Relaxed structures from a DFT study of an adlayer of CH3O on Ni/Si-terminated NiSi(111)

They can include metastable forms and reference structures, such as a clean host or a free molecule. Learned potentials proposed many of the starting structures, and made any amorphous part.

A slab (C6H18Ni42O6Si48), relaxed in rev-vdW-DF2 with the first 51 atoms held:
120
Lattice="12.2077 0 0 -3.6401 9.4845 0 0 0 25" pbc="T T F"
Si 10.925 0.632 6
Si 5.643 3.794 6
Si 0.36 6.955 6
Ni 10.224 2.833 6.214
Ni 4.942 5.995 6.214
Ni -0.341 9.156 6.214
Si 5.426 0.475 6.349
Si 0.144 3.637 6.349
Si 7.069 6.798 6.349
Si 1.746 1.488 6.425
Si 8.671 4.65 6.425
Si 3.389 7.811 6.425
Ni 3.874 2.291 6.56
Ni -1.409 5.453 6.56
Ni 5.516 8.614 6.56
Si 8.455 1.331 6.774
Si 3.172 4.492 6.774
Si -2.11 7.654 6.774
Ni 6.365 2.25 7.511
Ni 1.083 5.412 7.511
Ni 8.008 8.573 7.511
Ni -0.119 1.743 7.78
Ni 6.806 4.905 7.78
Ni 1.523 8.066 7.78
Si 9.998 2.662 8.517
Si 4.716 5.824 8.517
Si -0.567 8.985 8.517
Ni 2.372 1.702 8.731
Ni 9.297 4.863 8.731
Ni 4.015 8.025 8.731
Si 6.102 0.357 8.942
Si 4.499 2.505 8.866
Si 0.82 3.518 8.942
Si -0.783 5.667 8.866
Si 7.745 6.68 8.942
Si 6.142 8.828 8.866
Ni 8.229 1.16 9.077
Ni 2.947 4.321 9.077
Ni -2.336 7.483 9.077
Si 0.603 0.2 9.291
Si 7.528 3.361 9.291
Si 2.246 6.522 9.291
Ni 10.721 1.119 10.028
Ni 5.438 4.28 10.028
Ni 0.156 7.441 10.028
Ni 4.236 0.612 10.296
Ni -1.046 3.773 10.296
Ni 5.879 6.934 10.296
Si 2.147 1.531 11.033
Si 9.072 4.692 11.033
Si 3.789 7.854 11.033
Ni 1.424 3.736 11.244
Ni 8.352 6.9 11.248
Ni 6.708 0.576 11.251
Si 8.865 1.354 11.435
Si 5.163 2.393 11.443
Si 3.579 4.511 11.43
Si -0.115 5.556 11.45
Si -1.698 7.675 11.442
Si 6.813 8.718 11.449
Ni 7.328 3.153 11.536
Ni 2.048 6.316 11.54
Ni -3.23 9.473 11.543
Si 6.625 5.377 11.747
Si -0.31 2.209 11.754
Si 1.333 8.537 11.754
Ni 9.726 3.108 12.721
Ni 4.449 6.269 12.692
Ni -0.839 9.432 12.724
Ni 3.295 2.634 12.841
Ni -1.99 5.787 12.84
Ni 4.941 8.95 12.838
Si 6.544 0.244 13.64
Ni 5.805 2.503 13.618
Si 1.248 3.4 13.618
Ni 0.542 5.658 13.63
Si 8.174 6.57 13.637
Ni 7.448 8.827 13.635
Si 7.823 3.471 13.836
Si 2.565 6.648 13.842
Si 0.906 0.314 13.863
Ni -0.558 1.94 13.916
Ni 6.355 5.095 13.902
Ni 1.083 8.253 13.916
Si 9.551 1.073 14.15
Si 4.263 4.232 14.166
Si -1.004 7.373 14.152
Si 4.178 1.028 14.273
Si -1.108 4.198 14.292
Si 5.795 7.348 14.285
O 8.989 1.22 15.723
O -1.637 7.428 15.701
O 3.878 4.401 15.779
O 3.824 1.08 15.9
O -1.348 4.229 15.938
O 5.377 7.459 15.889
H 2.246 3.162 16.206
H 8.879 3.742 16.405
H 1.97 4.925 16.433
H 9.266 5.5 16.377
C 2.708 4.111 16.532
C 9.648 4.5 16.639
H 0.195 7.721 16.692
H 10.38 0.067 16.788
H 5.653 0.621 16.823
H 5.196 2.356 16.832
C 9.843 1.026 16.858
C 4.808 1.327 16.909
H 10.579 1.842 16.943
H 5.783 5.683 16.91
H 7.11 6.901 16.927
C -0.894 7.747 16.878
C 6.014 6.76 16.957
H -1.168 8.754 17.227
H 3.005 4.013 17.588
H -1.142 7.002 17.649
H 9.869 4.462 17.717
H 9.201 1.014 17.751
H 4.322 1.19 17.886
H 5.628 7.173 17.9

A slab (C9H27Ni42O9Si48), relaxed in rev-vdW-DF2 with the first 51 atoms held:
135
Lattice="12.2077 0 0 -3.6401 9.4845 0 0 0 25" pbc="T T F"
Si 10.925 0.632 6
Si 5.643 3.794 6
Si 0.36 6.955 6
Ni 10.224 2.833 6.214
Ni 4.942 5.995 6.214
Ni -0.341 9.156 6.214
Si 5.426 0.475 6.349
Si 0.144 3.637 6.349
Si 7.069 6.798 6.349
Si 1.746 1.488 6.425
Si 8.671 4.65 6.425
Si 3.389 7.811 6.425
Ni 3.874 2.291 6.56
Ni -1.409 5.453 6.56
Ni 5.516 8.614 6.56
Si 8.455 1.331 6.774
Si 3.172 4.492 6.774
Si -2.11 7.654 6.774
Ni 6.365 2.25 7.511
Ni 1.083 5.412 7.511
Ni 8.008 8.573 7.511
Ni -0.119 1.743 7.78
Ni 6.806 4.905 7.78
Ni 1.523 8.066 7.78
Si 9.998 2.662 8.517
Si 4.716 5.824 8.517
Si -0.567 8.985 8.517
Ni 2.372 1.702 8.731
Ni 9.297 4.863 8.731
Ni 4.015 8.025 8.731
Si 6.102 0.357 8.942
Si 4.499 2.505 8.866
Si 0.82 3.518 8.942
Si -0.783 5.667 8.866
Si 7.745 6.68 8.942
Si 6.142 8.828 8.866
Ni 8.229 1.16 9.077
Ni 2.947 4.321 9.077
Ni -2.336 7.483 9.077
Si 0.603 0.2 9.291
Si 7.528 3.361 9.291
Si 2.246 6.522 9.291
Ni 10.721 1.119 10.028
Ni 5.438 4.28 10.028
Ni 0.156 7.441 10.028
Ni 4.236 0.612 10.296
Ni -1.046 3.773 10.296
Ni 5.879 6.934 10.296
Si 2.147 1.531 11.033
Si 9.072 4.692 11.033
Si 3.789 7.854 11.033
Ni 1.472 3.763 11.181
Ni 8.368 6.928 11.187
Ni 6.719 0.607 11.261
Si 8.853 1.38 11.428
Si 5.184 2.405 11.406
Si 3.597 4.533 11.443
Si -1.71 7.685 11.419
Si 6.834 8.719 11.389
Si -0.076 5.545 11.454
Ni 0.417 0.045 11.588
Ni 7.344 3.203 11.583
Ni 2.069 6.33 11.568
Si -0.262 2.259 11.728
Si 1.354 8.55 11.703
Si 6.624 5.4 11.751
Ni -0.897 9.427 12.742
Ni 3.337 2.579 12.819
Ni 9.709 3.108 12.753
Ni -1.956 5.709 12.825
Ni 4.409 6.24 12.813
Ni 4.996 8.855 12.83
Si 1.348 3.522 13.516
Si 8.203 6.534 13.481
Si 6.547 0.129 13.587
Ni 5.882 2.374 13.578
Ni 7.486 8.756 13.578
Ni 0.573 5.688 13.689
Ni 1.09 8.213 13.832
Si 9.726 1.053 13.892
Ni -0.387 1.883 13.861
Ni 6.447 4.98 13.883
Si -0.951 7.372 13.95
Si 4.364 4.109 14.141
Si 7.914 3.077 14.245
Si 2.636 6.657 14.163
Si -2.68 9.424 14.211
Si 4.207 0.962 14.253
Si -1.024 4.119 14.266
Si 5.911 7.243 14.305
O 8.806 1.686 15.299
O -1.905 8.063 15.325
O 0.818 1.118 15.475
O 7.873 4.198 15.528
O 4.049 4.069 15.786
O 3.068 6.715 15.791
O 3.814 0.868 15.878
O -1.345 4.041 15.919
O 5.879 7.543 15.948
H 4.214 9.403 15.904
H 9.66 6.19 16.001
H 2.088 4.574 16.232
C 8.233 0.857 16.337
H 2.447 2.817 16.255
C -2.622 7.248 16.29
H 8.527 7.542 16.291
C 2.843 3.82 16.489
H 1.322 7.666 16.46
H -0.096 5.577 16.606
H 11.557 0.199 16.662
C 0.229 0.86 16.754
H 7.417 1.411 16.809
H 5.151 2.183 16.798
H 5.345 5.689 16.78
C 2.284 7.262 16.831
C 7.924 4.022 16.938
C 4.62 1.236 16.986
C -0.592 4.654 16.954
H 9.027 0.629 17.064
C 5.681 6.694 17.071
H 5.349 0.443 17.215
H -0.095 1.821 17.175
H 8.764 3.366 17.206
H 6.972 3.61 17.319
H 0.182 3.966 17.333
H -2.164 7.422 17.274
H 2.84 8.08 17.32
H 0.982 0.401 17.416
H 8.085 5.007 17.4
H 3.062 3.886 17.569
H 2.079 6.486 17.59
H 6.625 6.628 17.638
H 4.918 7.142 17.728
H -1.275 4.901 17.784
H 3.96 1.365 17.859

A slab (C9H27Ni42O9Si48), relaxed in rev-vdW-DF2 with the first 51 atoms held:
135
Lattice="12.2077 0 0 -3.6401 9.4845 0 0 0 25" pbc="T T F"
Si 10.925 0.632 6
Si 5.643 3.794 6
Si 0.36 6.955 6
Ni 10.224 2.833 6.214
Ni 4.942 5.995 6.214
Ni -0.341 9.156 6.214
Si 5.426 0.475 6.349
Si 0.144 3.637 6.349
Si 7.069 6.798 6.349
Si 1.746 1.488 6.425
Si 8.671 4.65 6.425
Si 3.389 7.811 6.425
Ni 3.874 2.291 6.56
Ni -1.409 5.453 6.56
Ni 5.516 8.614 6.56
Si 8.455 1.331 6.774
Si 3.172 4.492 6.774
Si -2.11 7.654 6.774
Ni 6.365 2.25 7.511
Ni 1.083 5.412 7.511
Ni 8.008 8.573 7.511
Ni -0.119 1.743 7.78
Ni 6.806 4.905 7.78
Ni 1.523 8.066 7.78
Si 9.998 2.662 8.517
Si 4.716 5.824 8.517
Si -0.567 8.985 8.517
Ni 2.372 1.702 8.731
Ni 9.297 4.863 8.731
Ni 4.015 8.025 8.731
Si 6.102 0.357 8.942
Si 4.499 2.505 8.866
Si 0.82 3.518 8.942
Si -0.783 5.667 8.866
Si 7.745 6.68 8.942
Si 6.142 8.828 8.866
Ni 8.229 1.16 9.077
Ni 2.947 4.321 9.077
Ni -2.336 7.483 9.077
Si 0.603 0.2 9.291
Si 7.528 3.361 9.291
Si 2.246 6.522 9.291
Ni 10.721 1.119 10.028
Ni 5.438 4.28 10.028
Ni 0.156 7.441 10.028
Ni 4.236 0.612 10.296
Ni -1.046 3.773 10.296
Ni 5.879 6.934 10.296
Si 2.147 1.531 11.033
Si 9.072 4.692 11.033
Si 3.789 7.854 11.033
Ni 6.709 0.599 11.245
Ni 8.393 6.918 11.173
Ni 1.453 3.76 11.265
Si 8.844 1.361 11.418
Si 5.175 2.407 11.384
Si -0.088 5.559 11.435
Si -1.682 7.686 11.447
Si 6.848 8.703 11.432
Si 3.591 4.526 11.459
Ni 0.43 0.005 11.551
Ni 7.339 3.219 11.601
Ni 2.079 6.335 11.559
Si -0.269 2.234 11.701
Si 1.331 8.551 11.711
Si 6.643 5.422 11.751
Ni 9.681 3.111 12.715
Ni -1.969 5.745 12.809
Ni 4.429 6.241 12.804
Ni 4.976 8.856 12.823
Ni -0.899 9.425 12.789
Ni 3.348 2.565 12.851
Ni 5.858 2.36 13.524
Si 8.264 6.7 13.502
Si 6.519 0.091 13.56
Si 1.301 3.391 13.632
Ni 0.601 5.624 13.614
Ni 7.51 8.878 13.632
Ni -0.541 1.949 13.829
Ni 1.039 8.168 13.828
Si 9.638 1.059 13.918
Ni 6.487 5.062 13.892
Si 0.984 0.374 14.14
Si 4.411 4.13 14.117
Si 2.62 6.631 14.136
Si 7.873 3.072 14.164
Si -1.064 4.171 14.241
Si -1 7.275 14.166
Si 4.245 0.925 14.315
Si 5.929 7.296 14.296
O 8.685 1.738 15.283
O 7.774 4.26 15.401
O 1.291 0.418 15.795
O 4.166 4.158 15.763
O 3.068 6.708 15.754
O -1.363 7.28 15.797
O -1.431 4.061 15.874
O 5.867 7.667 15.919
O 4.261 1.131 15.961
H 4.493 9.357 16.046
H 2.507 2.941 16.122
H 8.805 7.588 16.133
C 8.011 0.934 16.294
H 6.946 1.208 16.312
H 9.392 5.912 16.367
H -0.161 1.758 16.5
C -2.562 6.975 16.493
H 1.193 7.238 16.528
C 3.079 3.768 16.578
C 0.288 0.778 16.739
H 2.413 4.627 16.741
H 11.679 0.034 16.765
C 7.503 3.999 16.784
H -0.203 5.462 16.826
C 2.27 7.314 16.757
H 6.548 3.462 16.905
H 5.242 5.922 16.896
H 2.522 8.383 16.857
H -0.275 8.961 16.889
H 0.284 3.749 17.027
C -0.575 4.434 16.95
C 3.809 0.452 17.123
C 5.634 6.926 17.107
H 8.339 3.423 17.207
H 8.49 1.153 17.259
H 7.443 4.965 17.299
H 3.48 3.423 17.546
H 3.053 1.07 17.631
H -2.394 7.195 17.561
H 0.763 0.829 17.733
H 2.473 6.81 17.718
H 6.577 6.861 17.677
H 4.901 7.471 17.724
H 4.668 0.327 17.805
H -1.162 4.37 17.881

A slab (C9H27Ni42O9Si48), relaxed in rev-vdW-DF2 with the first 51 atoms held:
135
Lattice="12.2077 0 0 -3.6401 9.4845 0 0 0 25" pbc="T T F"
Si 10.925 0.632 6
Si 5.643 3.794 6
Si 0.36 6.955 6
Ni 10.224 2.833 6.214
Ni 4.942 5.995 6.214
Ni -0.341 9.156 6.214
Si 5.426 0.475 6.349
Si 0.144 3.637 6.349
Si 7.069 6.798 6.349
Si 1.746 1.488 6.425
Si 8.671 4.65 6.425
Si 3.389 7.811 6.425
Ni 3.874 2.291 6.56
Ni -1.409 5.453 6.56
Ni 5.516 8.614 6.56
Si 8.455 1.331 6.774
Si 3.172 4.492 6.774
Si -2.11 7.654 6.774
Ni 6.365 2.25 7.511
Ni 1.083 5.412 7.511
Ni 8.008 8.573 7.511
Ni -0.119 1.743 7.78
Ni 6.806 4.905 7.78
Ni 1.523 8.066 7.78
Si 9.998 2.662 8.517
Si 4.716 5.824 8.517
Si -0.567 8.985 8.517
Ni 2.372 1.702 8.731
Ni 9.297 4.863 8.731
Ni 4.015 8.025 8.731
Si 6.102 0.357 8.942
Si 4.499 2.505 8.866
Si 0.82 3.518 8.942
Si -0.783 5.667 8.866
Si 7.745 6.68 8.942
Si 6.142 8.828 8.866
Ni 8.229 1.16 9.077
Ni 2.947 4.321 9.077
Ni -2.336 7.483 9.077
Si 0.603 0.2 9.291
Si 7.528 3.361 9.291
Si 2.246 6.522 9.291
Ni 10.721 1.119 10.028
Ni 5.438 4.28 10.028
Ni 0.156 7.441 10.028
Ni 4.236 0.612 10.296
Ni -1.046 3.773 10.296
Ni 5.879 6.934 10.296
Si 2.147 1.531 11.033
Si 9.072 4.692 11.033
Si 3.789 7.854 11.033
Ni 1.46 3.762 11.239
Ni 8.388 6.918 11.2
Ni 6.704 0.596 11.267
Si 8.838 1.367 11.414
Si 5.184 2.406 11.371
Si 3.596 4.53 11.449
Si -0.087 5.559 11.44
Si 6.845 8.704 11.422
Ni 0.432 0.002 11.547
Si -1.682 7.68 11.461
Ni 7.341 3.216 11.593
Ni 2.077 6.332 11.557
Si -0.256 2.235 11.68
Si 1.32 8.546 11.727
Si 6.643 5.423 11.771
Ni 9.686 3.116 12.709
Ni 3.357 2.567 12.812
Ni -1.965 5.748 12.824
Ni 4.43 6.245 12.784
Ni 4.973 8.857 12.82
Ni -0.901 9.425 12.784
Ni 5.875 2.348 13.511
Si 6.526 0.085 13.593
Si 1.325 3.383 13.592
Ni 0.613 5.624 13.62
Si 8.266 6.674 13.557
Ni 7.507 8.849 13.62
Ni -0.505 1.921 13.794
Si 9.665 1.058 13.875
Ni 6.476 5.067 13.919
Ni 1.025 8.168 13.852
Si 0.971 0.302 14.149
Si 4.404 4.114 14.108
Si 2.633 6.653 14.123
Si 7.878 3.079 14.205
Si -1.025 4.141 14.196
Si -0.994 7.237 14.234
Si 4.238 0.947 14.264
Si 5.909 7.307 14.296
O 8.783 1.782 15.258
O 7.501 4.072 15.541
O 4.108 4.076 15.748
O 3.106 6.661 15.734
O 1.242 0.409 15.799
O -1.301 3.856 15.823
O -1.636 7.109 15.781
O 3.999 0.923 15.915
O 5.741 7.683 15.91
H 7.582 0.281 16.076
H 2.15 4.544 16.233
H 2.552 2.793 16.292
C 8.282 1.064 16.407
H 8.78 5.475 16.421
H 1.552 7.886 16.412
C 2.927 3.813 16.487
H -0.493 1.296 16.572
H 5.496 2.214 16.605
H 0.171 5.116 16.6
C 8.237 4.55 16.676
H 8.171 9.002 16.746
C 0.195 0.451 16.759
H 5.461 5.812 16.814
C 2.435 7.331 16.778
H 9.139 0.598 16.91
C 4.878 1.364 16.937
C -0.515 4.313 16.91
H -0.765 8.664 16.885
H 8.963 3.791 16.991
C -1.143 7.641 17.01
H 7.775 1.785 17.057
C 5.781 6.838 17.051
H 5.528 0.536 17.261
H 0.074 3.476 17.323
H 3.125 8.046 17.257
H -0.349 6.996 17.417
H 7.51 4.738 17.477
H 2.109 6.601 17.542
H 6.803 6.833 17.466
H 3.171 3.912 17.558
H -1.185 4.701 17.695
H -1.981 7.651 17.725
H 0.657 0.578 17.752
H 4.268 1.682 17.797
H 5.102 7.251 17.814

A slab (C9H27Ni42O9Si48), relaxed in rev-vdW-DF2 with the first 51 atoms held:
135
Lattice="12.2077 0 0 -3.6401 9.4845 0 0 0 25" pbc="T T F"
Si 10.925 0.632 6
Si 5.643 3.794 6
Si 0.36 6.955 6
Ni 10.224 2.833 6.214
Ni 4.942 5.995 6.214
Ni -0.341 9.156 6.214
Si 5.426 0.475 6.349
Si 0.144 3.637 6.349
Si 7.069 6.798 6.349
Si 1.746 1.488 6.425
Si 8.671 4.65 6.425
Si 3.389 7.811 6.425
Ni 3.874 2.291 6.56
Ni -1.409 5.453 6.56
Ni 5.516 8.614 6.56
Si 8.455 1.331 6.774
Si 3.172 4.492 6.774
Si -2.11 7.654 6.774
Ni 6.365 2.25 7.511
Ni 1.083 5.412 7.511
Ni 8.008 8.573 7.511
Ni -0.119 1.743 7.78
Ni 6.806 4.905 7.78
Ni 1.523 8.066 7.78
Si 9.998 2.662 8.517
Si 4.716 5.824 8.517
Si -0.567 8.985 8.517
Ni 2.372 1.702 8.731
Ni 9.297 4.863 8.731
Ni 4.015 8.025 8.731
Si 6.102 0.357 8.942
Si 4.499 2.505 8.866
Si 0.82 3.518 8.942
Si -0.783 5.667 8.866
Si 7.745 6.68 8.942
Si 6.142 8.828 8.866
Ni 8.229 1.16 9.077
Ni 2.947 4.321 9.077
Ni -2.336 7.483 9.077
Si 0.603 0.2 9.291
Si 7.528 3.361 9.291
Si 2.246 6.522 9.291
Ni 10.721 1.119 10.028
Ni 5.438 4.28 10.028
Ni 0.156 7.441 10.028
Ni 4.236 0.612 10.296
Ni -1.046 3.773 10.296
Ni 5.879 6.934 10.296
Si 2.147 1.531 11.033
Si 9.072 4.692 11.033
Si 3.789 7.854 11.033
Ni 1.459 3.763 11.241
Ni 8.384 6.917 11.193
Ni 6.707 0.597 11.265
Si 8.843 1.37 11.42
Si 5.182 2.406 11.376
Si -0.08 5.559 11.43
Si 6.842 8.705 11.43
Si 3.598 4.528 11.45
Ni 2.084 6.332 11.547
Si -1.69 7.681 11.457
Ni 0.427 0.01 11.553
Ni 7.339 3.217 11.595
Si -0.258 2.236 11.686
Si 1.326 8.546 11.723
Si 6.638 5.423 11.773
Ni 9.689 3.116 12.716
Ni 3.352 2.568 12.814
Ni -1.959 5.722 12.805
Ni 4.427 6.25 12.785
Ni 4.974 8.872 12.83
Ni -0.912 9.418 12.801
Ni 5.864 2.358 13.522
Si 8.262 6.666 13.542
Si 6.526 0.103 13.591
Si 1.322 3.389 13.598
Ni 0.624 5.636 13.6
Ni 7.506 8.85 13.627
Ni -0.489 1.914 13.806
Ni 1.035 8.178 13.847
Si 9.673 1.069 13.902
Ni 6.459 5.072 13.923
Si 4.382 4.122 14.117
Si 2.636 6.664 14.128
Si 0.965 0.275 14.2
Si 7.872 3.082 14.201
Si -1.011 4.141 14.224
Si -1 7.258 14.152
Si 4.227 0.949 14.272
Si 5.904 7.313 14.302
O 8.79 1.807 15.292
O 7.485 4.086 15.528
O 3.106 6.68 15.737
O -1.699 7.155 15.673
O 4.058 4.103 15.752
O 1.204 0.363 15.862
O 3.977 0.893 15.92
O -1.26 4.2 15.873
O 5.737 7.693 15.915
H 7.488 0.352 16.031
H 2.076 4.541 16.211
H 2.525 2.801 16.309
C 8.228 1.077 16.404
H 0.175 2.775 16.445
H 8.724 5.497 16.444
H 1.614 7.989 16.396
C 2.874 3.834 16.485
H 11.46 0.431 16.625
H 5.426 2.226 16.635
C 8.194 4.561 16.679
H 5.435 5.828 16.824
C 2.469 7.399 16.771
H 8.646 8.341 16.76
C -3.412 9.432 16.807
H 9.043 0.538 16.903
C -0.614 3.419 16.866
C -1.007 7.261 16.91
C 4.814 1.37 16.962
H 8.929 3.815 16.998
H -0.177 6.538 16.951
H 7.749 1.801 17.074
C 5.77 6.85 17.058
H -0.625 8.284 17.061
H 3.194 8.087 17.237
H 5.471 0.561 17.319
H 10.854 2.771 17.369
H 7.453 4.722 17.474
H 2.108 6.698 17.545
H 6.792 6.832 17.47
H 3.106 3.961 17.556
H -0.169 4.091 17.62
H -1.722 7.019 17.713
H 0.593 0.226 17.809
H 4.172 1.688 17.797
H 5.1 7.272 17.823

A slab (C10H30Ni42O10Si48), relaxed in rev-vdW-DF2 with the first 51 atoms held:
140
Lattice="12.2077 0 0 -3.6401 9.4845 0 0 0 25" pbc="T T F"
Si 10.925 0.632 6
Si 5.643 3.794 6
Si 0.36 6.955 6
Ni 10.224 2.833 6.214
Ni 4.942 5.995 6.214
Ni -0.341 9.156 6.214
Si 5.426 0.475 6.349
Si 0.144 3.637 6.349
Si 7.069 6.798 6.349
Si 1.746 1.488 6.425
Si 8.671 4.65 6.425
Si 3.389 7.811 6.425
Ni 3.874 2.291 6.56
Ni -1.409 5.453 6.56
Ni 5.516 8.614 6.56
Si 8.455 1.331 6.774
Si 3.172 4.492 6.774
Si -2.11 7.654 6.774
Ni 6.365 2.25 7.511
Ni 1.083 5.412 7.511
Ni 8.008 8.573 7.511
Ni -0.119 1.743 7.78
Ni 6.806 4.905 7.78
Ni 1.523 8.066 7.78
Si 9.998 2.662 8.517
Si 4.716 5.824 8.517
Si -0.567 8.985 8.517
Ni 2.372 1.702 8.731
Ni 9.297 4.863 8.731
Ni 4.015 8.025 8.731
Si 6.102 0.357 8.942
Si 4.499 2.505 8.866
Si 0.82 3.518 8.942
Si -0.783 5.667 8.866
Si 7.745 6.68 8.942
Si 6.142 8.828 8.866
Ni 8.229 1.16 9.077
Ni 2.947 4.321 9.077
Ni -2.336 7.483 9.077
Si 0.603 0.2 9.291
Si 7.528 3.361 9.291
Si 2.246 6.522 9.291
Ni 10.721 1.119 10.028
Ni 5.438 4.28 10.028
Ni 0.156 7.441 10.028
Ni 4.236 0.612 10.296
Ni -1.046 3.773 10.296
Ni 5.879 6.934 10.296
Si 2.147 1.531 11.033
Si 9.072 4.692 11.033
Si 3.789 7.854 11.033
Ni 6.758 0.599 11.2
Ni 8.38 6.931 11.191
Ni 1.424 3.753 11.271
Si 5.207 2.391 11.381
Si 3.56 4.511 11.443
Si -0.104 5.561 11.41
Si -1.703 7.682 11.431
Si 6.84 8.729 11.449
Si 8.913 1.333 11.527
Ni 0.415 0.017 11.606
Ni 7.351 3.211 11.588
Ni 2.056 6.355 11.578
Si -0.345 2.231 11.723
Si 6.659 5.417 11.747
Si 1.355 8.557 11.726
Ni 9.701 3.154 12.656
Ni 4.435 6.236 12.733
Ni -0.843 9.402 12.724
Ni 3.352 2.499 12.835
Ni -1.948 5.744 12.817
Ni 4.973 8.833 12.756
Si 6.588 0.127 13.487
Ni 5.886 2.376 13.547
Si 8.272 6.669 13.533
Si 1.218 3.259 13.584
Ni 0.591 5.497 13.581
Ni 7.501 8.842 13.678
Ni 1.155 8.096 13.84
Ni -0.646 1.89 13.867
Si 4.5 4.189 13.866
Ni 6.606 4.998 13.888
Si 1.052 0.476 14.054
Si 8.02 2.803 14.128
Si -0.924 7.263 14.111
Si 5.877 7.295 14.238
Si 4.306 0.865 14.26
Si -1.135 4.101 14.283
Si 2.629 6.216 14.27
Si 10.203 0.753 15.171
O 7.878 4.07 15.31
O 3.559 4.794 15.269
O 8.621 1.523 15.443
O 1.613 0.408 15.632
O 2.517 7.213 15.639
H 2.681 2.976 15.785
O -1.251 7.27 15.752
O 5.373 7.408 15.837
O 4.288 1.149 15.914
O -1.512 4.141 15.927
H 6.657 1.299 16.081
H 3.999 9.272 16.088
H 9.28 6.119 16.161
C 7.639 0.864 16.306
C 2.973 3.921 16.259
H 9.04 7.899 16.26
C -2.463 7.075 16.454
H 0.363 1.791 16.556
O 10.495 0.296 16.748
C 7.658 3.932 16.71
H 2.094 4.412 16.686
H -0.048 5.409 16.708
C 1.162 1.068 16.789
H 0.006 8.827 16.768
H 6.653 3.52 16.914
H 7.106 7.039 16.943
C 4.268 0.221 16.993
H 3.73 3.72 17.033
C -0.642 4.522 16.979
C 6.012 6.934 17.001
C 2.673 6.979 17.029
H 8.431 3.284 17.143
H 0.036 3.694 17.248
H 7.746 4.923 17.169
H 5.753 5.874 17.174
H 3.418 6.197 17.221
H 1.651 9.379 17.225
H 2.005 1.604 17.254
H 7.903 1.055 17.353
H 0.779 0.327 17.51
H 1.706 6.695 17.481
H -2.231 7.047 17.533
H 3.028 7.902 17.512
H 9.998 2.057 17.777
H 3.866 0.737 17.881
H -1.257 4.765 17.862
H 5.658 7.527 17.86
C 10.313 1.016 17.955
H 11.263 1.037 18.512
H 9.561 0.512 18.587

A slab (C10H30Ni42O10Si48), relaxed in rev-vdW-DF2 with the first 51 atoms held:
140
Lattice="12.2077 0 0 -3.6401 9.4845 0 0 0 25" pbc="T T F"
Si 10.925 0.632 6
Si 5.643 3.794 6
Si 0.36 6.955 6
Ni 10.224 2.833 6.214
Ni 4.942 5.995 6.214
Ni -0.341 9.156 6.214
Si 5.426 0.475 6.349
Si 0.144 3.637 6.349
Si 7.069 6.798 6.349
Si 1.746 1.488 6.425
Si 8.671 4.65 6.425
Si 3.389 7.811 6.425
Ni 3.874 2.291 6.56
Ni -1.409 5.453 6.56
Ni 5.516 8.614 6.56
Si 8.455 1.331 6.774
Si 3.172 4.492 6.774
Si -2.11 7.654 6.774
Ni 6.365 2.25 7.511
Ni 1.083 5.412 7.511
Ni 8.008 8.573 7.511
Ni -0.119 1.743 7.78
Ni 6.806 4.905 7.78
Ni 1.523 8.066 7.78
Si 9.998 2.662 8.517
Si 4.716 5.824 8.517
Si -0.567 8.985 8.517
Ni 2.372 1.702 8.731
Ni 9.297 4.863 8.731
Ni 4.015 8.025 8.731
Si 6.102 0.357 8.942
Si 4.499 2.505 8.866
Si 0.82 3.518 8.942
Si -0.783 5.667 8.866
Si 7.745 6.68 8.942
Si 6.142 8.828 8.866
Ni 8.229 1.16 9.077
Ni 2.947 4.321 9.077
Ni -2.336 7.483 9.077
Si 0.603 0.2 9.291
Si 7.528 3.361 9.291
Si 2.246 6.522 9.291
Ni 10.721 1.119 10.028
Ni 5.438 4.28 10.028
Ni 0.156 7.441 10.028
Ni 4.236 0.612 10.296
Ni -1.046 3.773 10.296
Ni 5.879 6.934 10.296
Si 2.147 1.531 11.033
Si 9.072 4.692 11.033
Si 3.789 7.854 11.033
Ni 8.387 6.928 11.158
Ni 6.748 0.589 11.251
Ni 1.431 3.74 11.282
Si 5.186 2.396 11.37
Si -0.086 5.553 11.418
Si -1.691 7.676 11.44
Si 3.572 4.494 11.458
Si 6.815 8.713 11.482
Ni 0.419 0.004 11.558
Si 8.902 1.307 11.567
Ni 7.355 3.193 11.582
Ni 2.075 6.322 11.559
Si -0.335 2.227 11.742
Si 6.657 5.404 11.685
Si 1.365 8.552 11.689
Ni 9.684 3.162 12.662
Ni -0.865 9.418 12.721
Ni -1.944 5.737 12.794
Ni 4.46 6.202 12.757
Ni 3.335 2.523 12.853
Ni 5.04 8.852 13.025
Ni 5.889 2.31 13.482
Si 8.298 6.636 13.471
Si 6.55 0.042 13.556
Si 1.227 3.291 13.619
Ni 0.594 5.549 13.595
Ni 7.59 8.786 13.632
Ni 6.573 4.936 13.771
Ni 1.06 8.117 13.791
Ni 11.486 1.862 13.865
Si 4.475 4.1 14.046
Si 1.024 0.489 14.052
Si 7.965 2.952 14.133
Si 2.636 6.566 14.081
Si -0.975 7.258 14.135
Si -1.127 4.12 14.246
Si 4.282 0.873 14.276
Si 5.981 7.149 14.292
Si 9.793 0.633 14.824
O 7.826 4.246 15.271
O 8.469 1.755 15.422
O 1.537 0.506 15.65
O 4.304 4.164 15.698
O 3.049 6.611 15.707
O -1.36 7.317 15.758
O 4.29 1.119 15.919
O -1.462 4.104 15.893
O 6.108 6.807 15.9
H 6.473 1.637 16.042
H 2.583 3.058 16.047
H 9.229 6.079 16.142
H 7.418 0.129 16.209
H 8.863 7.834 16.176
C 7.448 1.222 16.321
O 10.063 0.039 16.38
H -0.108 1.552 16.395
C -2.591 7.069 16.422
H 1.128 6.936 16.487
C 3.278 3.739 16.564
H 0.512 4.337 16.555
C 0.83 1.078 16.73
C 7.54 4.215 16.674
C 2.191 7.123 16.713
H 2.333 8.209 16.817
H 6.552 3.766 16.862
C -0.526 4.413 16.918
H 2.721 4.611 16.936
H -0.141 8.908 16.866
H 7.526 5.251 17.029
C 3.97 0.39 17.091
C 5.463 6.947 17.142
H 4.76 7.789 17.149
H 1.446 1.848 17.22
H 8.341 3.663 17.188
H 7.708 1.5 17.347
H -0.687 5.438 17.286
H 3.729 3.204 17.415
H 4.916 6.021 17.377
H 0.601 0.292 17.467
H -2.396 7.088 17.509
H 9.966 1.743 17.603
H 4.893 0.236 17.677
C 10.019 0.64 17.658
H 3.282 0.985 17.711
H -0.669 3.703 17.75
H 2.45 6.645 17.674
H 6.235 7.128 17.911
H 9.154 0.267 18.233
H 10.926 0.363 18.216
